Relaxed point defects in LiAg2VO4 (I-42m)

Each is one defect in a periodic cell, named by the atoms that it adds and removes. Nearby atoms may have rearranged, and its site needn't be the most stable one. Unless it was free, the lattice is the bulk crystal's, which may come from another functional.

N in place of one O atom (Ag18Li9NO35V9, charge +1), relaxed in r2SCAN:
72
Lattice="0 0 -10.7535 -6.6363 -6.6363 -5.3767 -6.6363 6.6363 -5.3767" pbc="T T T"
O -12.019 -1.185 -20.44
Ag -11.275 0.062 -18.659
O -9.89 -0.979 -17.26
V -8.866 0.008 -16.209
Li -6.64 -6.621 -16.067
V -8.841 -4.401 -16.108
Li -6.621 -2.221 -16.114
O -9.86 -3.379 -15.156
O -12.236 -0.992 -15.166
O -7.89 -1.013 -15.221
O -9.842 1.001 -15.18
O -7.836 -5.362 -15.061
O -5.474 -3.458 -15.09
O -5.456 1.009 -15.131
O -7.846 3.426 -15.123
Ag -4.406 -2.262 -13.463
Ag -8.983 -2.048 -13.462
Ag -6.722 0.032 -13.465
Ag -11.045 0.118 -13.465
Ag -8.851 2.242 -13.425
Ag -4.397 2.201 -13.441
Ag -6.638 4.415 -13.425
Ag -6.602 -4.624 -13.273
O -7.634 -3.234 -11.892
N -5.607 -5.594 -11.768
O -5.635 -1.193 -11.792
O -3.192 -3.183 -11.732
O -10.076 -1.169 -11.724
O -1.19 -1.176 -11.711
O -7.668 1.219 -11.717
O -3.176 1.21 -11.725
O -5.629 3.195 -11.739
V -6.64 -2.213 -10.839
Li -4.424 0.013 -10.762
Li -4.419 4.408 -10.813
Li -4.362 -4.356 -10.71
V -11.057 -2.192 -10.727
V -2.2 -2.187 -10.733
Li -8.874 0.025 -10.737
V -6.641 2.211 -10.736
O -7.639 -5.589 -9.78
O -10.032 -3.206 -9.772
O -5.647 -3.187 -9.813
O -7.657 -1.238 -9.849
O -5.641 1.195 -9.753
O -3.228 -1.195 -9.75
O -10.111 1.168 -9.715
O -7.621 3.237 -9.738
Ag -6.534 -4.375 -8.091
Ag -8.697 -2.306 -8.086
Ag -6.622 -0.059 -8.086
Ag -8.91 2.234 -8.09
Ag -4.434 2.253 -8.066
Ag -6.636 4.511 -8.076
Ag -4.402 -2.205 -8.048
Ag -2.234 -0.002 -8.05
O -7.818 -3.421 -6.351
O -7.849 1.015 -6.409
O -3.452 1.025 -6.362
O -5.461 -5.441 -6.349
O -3.453 -3.442 -6.32
O -5.429 -1.014 -6.346
O -1.057 -1.04 -6.343
O -5.44 3.467 -6.344
V -4.438 0.013 -5.363
V -0.049 -0.032 -5.358
Li -6.642 2.225 -5.382
Li -2.241 2.235 -5.427
V -4.46 -4.446 -5.336
Li -2.249 -2.235 -5.345
O -3.413 -0.972 -4.366
Ag -2.148 -0.006 -2.702

N in place of one O atom (Ag18Li9NO35V9, atomic moments summing to 0.8 μB), loosely relaxed in r2SCAN:
72
Lattice="0 0 -10.7535 -6.6363 -6.6363 -5.3767 -6.6363 6.6363 -5.3767" pbc="T T T"
O -12.038 -1.207 -20.491
Ag -11.174 0.115 -18.722
O -9.843 -0.999 -17.189
Li -11.05 -2.215 -16.173
V -8.841 -0.002 -16.167
V -8.843 -4.421 -16.128
V -8.843 4.428 -16.111
O -9.858 -3.406 -15.161
O -12.24 -1.025 -15.166
O -7.847 -1.012 -15.179
O -9.837 0.994 -15.16
O -7.842 -5.402 -15.114
O -5.461 -3.445 -15.132
O -5.44 1.009 -15.139
O -7.841 3.415 -15.129
Ag -4.421 -2.252 -13.45
Ag -8.906 -2.165 -13.463
Ag -11.055 0.015 -13.464
Ag -6.661 0.009 -13.449
Ag -8.844 2.217 -13.434
Ag -4.419 2.218 -13.442
Ag -6.63 4.46 -13.429
Ag -6.523 -4.54 -13.345
N -5.649 -5.65 -11.766
O -7.633 -3.207 -11.813
O -5.621 -1.197 -11.759
O -3.208 -3.208 -11.726
O -10.062 -1.192 -11.741
O -1.199 -1.2 -11.717
O -7.651 1.206 -11.727
O -3.199 1.199 -11.742
O -10.079 3.192 -11.723
O -5.63 3.202 -11.736
Li -8.85 -4.414 -10.797
V -11.057 -2.208 -10.752
V -6.637 -2.206 -10.791
Li -8.858 0.004 -10.755
Li -4.415 0.002 -10.757
Li -4.403 -4.404 -10.717
Li 0 -0.001 -10.716
V -11.085 2.186 -10.742
V -6.636 2.206 -10.741
O -7.66 -5.605 -9.789
O -10.042 -3.224 -9.785
O -5.642 -3.202 -9.784
O -7.647 -1.213 -9.803
O -3.22 -1.206 -9.751
O -10.08 1.172 -9.755
O -5.626 1.194 -9.762
O -7.631 3.208 -9.74
Ag -6.624 -4.418 -8.086
Ag -8.805 -2.266 -8.086
Ag -4.421 -2.21 -8.057
Ag -6.628 -0.025 -8.074
Ag -2.178 0.003 -8.053
Ag -8.889 2.217 -8.072
Ag -4.417 2.217 -8.066
Ag -6.62 4.507 -8.072
O -5.446 -5.447 -6.367
O -7.828 -3.426 -6.365
O -5.428 -1.016 -6.351
O -7.832 1.013 -6.382
O -3.434 1.005 -6.36
O -5.436 3.435 -6.365
O -1.073 -1.074 -6.346
Li -6.63 -2.223 -5.38
V -4.429 0 -5.365
V -0.049 -0.049 -5.369
Li -6.634 2.22 -5.379
Li -2.244 -2.245 -5.345
O -3.427 -0.996 -4.365
Ag -2.128 0.013 -2.696
